Relaxed point defects in Ca4ZnSi3 (Imm2)

Each is one defect in a periodic cell, named by the atoms that it adds and removes. Nearby atoms may have rearranged, and its site needn't be the most stable one. Unless it was free, the lattice is the bulk crystal's, which may come from another functional.

One Ca vacancy (Ca23Si18Zn6), relaxed in r2SCAN:
47
Lattice="6.6751 4.031 -5.445 13.3502 0 0 26.7005 -8.062 -10.89" pbc="T T T"
Ca 33.376 -4.009 -16.303
Si 40.051 -4.049 -14.315
Si 31.109 -4.047 -14.13
Si 35.643 -4.047 -14.13
Ca 33.376 -1.998 -13.355
Ca 33.376 -6.03 -13.295
Ca 37.927 -5.981 -13.215
Ca 42.175 -5.981 -13.215
Ca 28.809 -2.121 -13.226
Ca 37.942 -2.121 -13.226
Ca 31.17 -4.043 -10.915
Ca 35.581 -4.043 -10.915
Ca 26.7 -0.026 -10.891
Si 33.376 -6.059 -10.17
Si 24.398 -6.101 -10.054
Si 29.003 -6.101 -10.054
Si 24.406 -1.972 -10.094
Si 28.995 -1.972 -10.094
Si 33.376 -2.01 -10.101
Zn 24.507 -4.04 -8.755
Zn 28.894 -4.04 -8.755
Si 20.025 0 -8.721
Si 24.452 0.004 -8.723
Si 28.949 0.004 -8.723
Zn 20.025 -4.052 -8.644
Ca 26.7 -2.042 -7.926
Ca 13.35 1.991 -7.863
Ca 17.813 -2.01 -7.844
Ca 22.237 -2.01 -7.844
Ca 17.811 2.013 -7.833
Ca 22.24 2.013 -7.833
Ca 15.549 -4.024 -5.477
Ca 24.501 -4.024 -5.477
Ca 11.132 -0.001 -5.469
Ca 15.569 -0.001 -5.469
Ca 20.025 0.006 -5.44
Si 13.35 -2.022 -4.663
Si 17.789 -2.034 -4.667
Si 22.262 -2.034 -4.667
Si 13.35 1.995 -4.734
Si 8.911 2.029 -4.641
Si 17.79 2.029 -4.641
Zn 8.918 0.005 -3.219
Zn 13.35 0.008 -3.203
Zn 17.782 0.005 -3.219
Ca 4.43 -0.019 -0.039
Ca 8.92 -0.019 -0.039

One Zn vacancy (Ca24Si18Zn5), relaxed in r2SCAN:
47
Lattice="6.6751 4.031 -5.445 13.3502 0 0 26.7005 -8.062 -10.89" pbc="T T T"
Si 40.051 -4.082 -14.138
Si 31.161 -4.043 -14.141
Si 35.59 -4.043 -14.141
Ca 33.376 -6.042 -13.268
Ca 37.81 -6.048 -13.26
Ca 42.292 -6.048 -13.26
Ca 28.967 -2.091 -13.289
Ca 37.784 -2.091 -13.289
Ca 33.376 -2.026 -13.272
Ca 26.7 -4.052 -10.892
Ca 26.7 0.004 -10.869
Ca 31.264 -4.044 -10.803
Ca 35.487 -4.044 -10.803
Si 24.472 -6.07 -10.092
Si 28.929 -6.07 -10.092
Si 24.491 -1.996 -10.144
Si 28.91 -1.996 -10.144
Si 33.376 -6.082 -9.954
Si 20.025 -1.974 -10
Si 24.481 0.012 -8.75
Si 28.919 0.012 -8.75
Zn 24.46 -4.024 -8.662
Zn 28.941 -4.024 -8.662
Si 20.025 0.051 -8.728
Ca 26.7 -2 -7.86
Ca 17.769 -1.944 -7.885
Ca 22.282 -1.944 -7.885
Ca 13.35 2.007 -7.853
Ca 17.789 2.019 -7.849
Ca 22.262 2.019 -7.849
Ca 15.576 -4.014 -5.474
Ca 24.475 -4.014 -5.474
Ca 11.13 0.016 -5.46
Ca 15.571 0.016 -5.46
Ca 20.025 0.022 -5.471
Ca 11.136 4.018 -5.43
Ca 15.565 4.018 -5.43
Si 13.35 -1.995 -4.669
Si 17.823 -2.025 -4.709
Si 22.228 -2.025 -4.709
Si 8.896 2.03 -4.655
Si 17.804 2.03 -4.655
Si 13.35 2.004 -4.647
Zn 8.891 -0.007 -3.219
Zn 13.35 0 -3.216
Zn 17.809 -0.007 -3.219
Ca 13.35 -0.005 -0.006

One Si vacancy (Ca24Si17Zn6), relaxed in r2SCAN:
47
Lattice="6.6751 4.031 -5.445 13.3502 0 0 26.7005 -8.062 -10.89" pbc="T T T"
Si 31.159 -4.038 -14.172
Si 35.593 -4.038 -14.172
Si 40.051 -4.028 -14.166
Ca 33.376 -2.043 -13.402
Ca 33.376 -6.03 -13.288
Ca 37.832 -6.04 -13.304
Ca 42.269 -6.04 -13.304
Ca 28.975 -2.042 -13.287
Ca 37.777 -2.042 -13.287
Ca 31.117 -4.114 -10.9
Ca 35.635 -4.114 -10.9
Ca 26.7 -4.015 -10.924
Si 24.479 -6.069 -10.119
Si 28.922 -6.069 -10.119
Si 33.376 -6.061 -10.112
Si 24.438 -2.009 -10.1
Si 28.962 -2.009 -10.1
Si 24.481 -0.002 -8.713
Si 28.92 -0.002 -8.713
Si 20.025 0.059 -8.664
Zn 20.025 -4.095 -8.622
Zn 24.47 -4.033 -8.632
Zn 28.931 -4.033 -8.632
Ca 26.7 -1.992 -7.852
Ca 13.35 1.995 -7.855
Ca 17.858 -1.968 -7.836
Ca 22.193 -1.968 -7.836
Ca 17.804 2.001 -7.845
Ca 22.247 2.001 -7.845
Ca 11.128 0 -5.46
Ca 15.573 0 -5.46
Ca 20.025 0.017 -5.466
Ca 20.025 4.006 -5.476
Ca 15.561 -3.981 -5.415
Ca 20.025 -4.009 -5.44
Ca 24.489 -3.981 -5.415
Si 17.802 -2.022 -4.668
Si 22.248 -2.022 -4.668
Si 8.899 2.025 -4.662
Si 13.35 2.04 -4.681
Si 17.802 2.025 -4.662
Si 13.35 -2.002 -4.618
Zn 8.898 -0.002 -3.212
Zn 13.35 0.033 -3.214
Zn 17.802 -0.002 -3.212
Ca 4.45 -0.011 -0.019
Ca 8.9 -0.011 -0.019
